Relaxed surfaces of ScNbGa (P4/nmm)

Miller indices refer to the conventional cell with roughly a = 3.9 Å, c = 7.6 Å. A slab's termination, or an adsorbate's site, needn't be the most stable one. Unless it was free, the lattice is the bulk crystal's, which may come from another functional.

A (001) slab (4 Ga, 4 Nb and 4 Sc atoms), relaxed in r2SCAN:
12
Lattice="3.9195 0 0 0 3.9195 0 0 0 27.6669" pbc="T T F"
Sc 0.98 0.98 7.534
Ga 2.94 2.94 8.012
Nb 2.94 0.98 10.051
Nb 0.98 2.94 10.051
Ga 0.98 0.98 12.073
Sc 2.94 2.94 12.658
Sc 0.98 0.98 15.009
Ga 2.94 2.94 15.594
Nb 2.94 0.98 17.616
Nb 0.98 2.94 17.616
Ga 0.98 0.98 19.655
Sc 2.94 2.94 20.133
